Sc3Fe2Au (P4/mmm)

Sc3Fe2Au was modelled from Zr3Fe2Au (P4/mmm; itself a constructed crystal) by replacing Zr by Sc.

The geometry is from PBEsol (our DFT code, 420 eV cutoff) under symmetry constraints. Single-point runs followed with r2SCAN (VASP). Values from the hybrid HSE06 (our DFT code) and the machine-learned potential PET-OMat-S follow a separate relaxation.

Computing times, on virtual CPUs of a shared AMD EPYC server
Method | k-points | One run
PBEsol (our DFT code) | 12×12×4 | 34 s on 1 CPU
r2SCAN (VASP) | 12×12×4 | not given
HSE06 (our DFT code) | 10×10×3 | 36 s on 4 CPUs
PET-OMat-S | n/a | under 1 s on 1 CPU
PBEsol+DMFT (w2dynamics) | 14×14×4 | not given
One run is the wall time to compute the 6-atom cell from scratch, at fixed geometry with those k-points, plus any analysis of its bands, orbitals and charges, which differs between methods. DMFT's k-points and times are for primitive cells, which can have fewer atoms, and one run covers its bands and all the iterations of its loop.

The properties listed below are for a state with no moment on Fe. HSE06 tends to make a metal's bands too wide and its moments too large, so a GGA is often nearer to measurement. The density of states is a broadened average over interpolated bands, and can be 20% or more from the value at the Fermi level itself. A review of the runs doubts the density of states from PBEsol (our DFT code), as the average over energy may be far from the value at the Fermi level itself, and can even change the other way.

Property | PBEsol | HSE06 | PET-OMat-S | r2SCAN
Formation energy (eV/atom) | −0.348 | −0.062 | −0.325 | n/a
Volume per atom (Å³) | 15.83 | 16.42 | 16.64 | n/a
Bulk modulus (GPa) | 126 | n/a | 103 | n/a
Density of states at E_F (states/eV per atom) | 0.61 | 0.27 | n/a | 0.34
Shear modulus (GPa) | 50 | n/a | 36 | n/a
Debye temperature from elasticity (K) | 336 | n/a | 290 | n/a
Highest phonon at Γ (cm⁻¹) | 315 | n/a | 273 | n/a

It has no band gap in PBEsol. It has none in HSE06 either. Dynamical mean-field theory (PBEsol+DMFT in w2dynamics; U = 6.6 eV and J = 0.82 eV on Fe d) describes the paramagnet at 600 K. Such results depend on U and J. The paramagnet is a Fermi liquid. It has a mass enhancement of 1.3 and no large unscreened d moment.

At 0 K, PBEsol finds no imaginary vibration at the zone centre.

{"space_group": "P4/mmm (No. 123)", "abc_angstrom": [3.149, 3.149, 9.579], "angles": [90, 90, 90], "sites": [["Fe", "2h", 0.5, 0.5, 0.163], ["Sc", "1a", 0, 0, 0], ["Sc", "2g", 0, 0, 0.3079], ["Au", "1d", 0.5, 0.5, 0.5]]}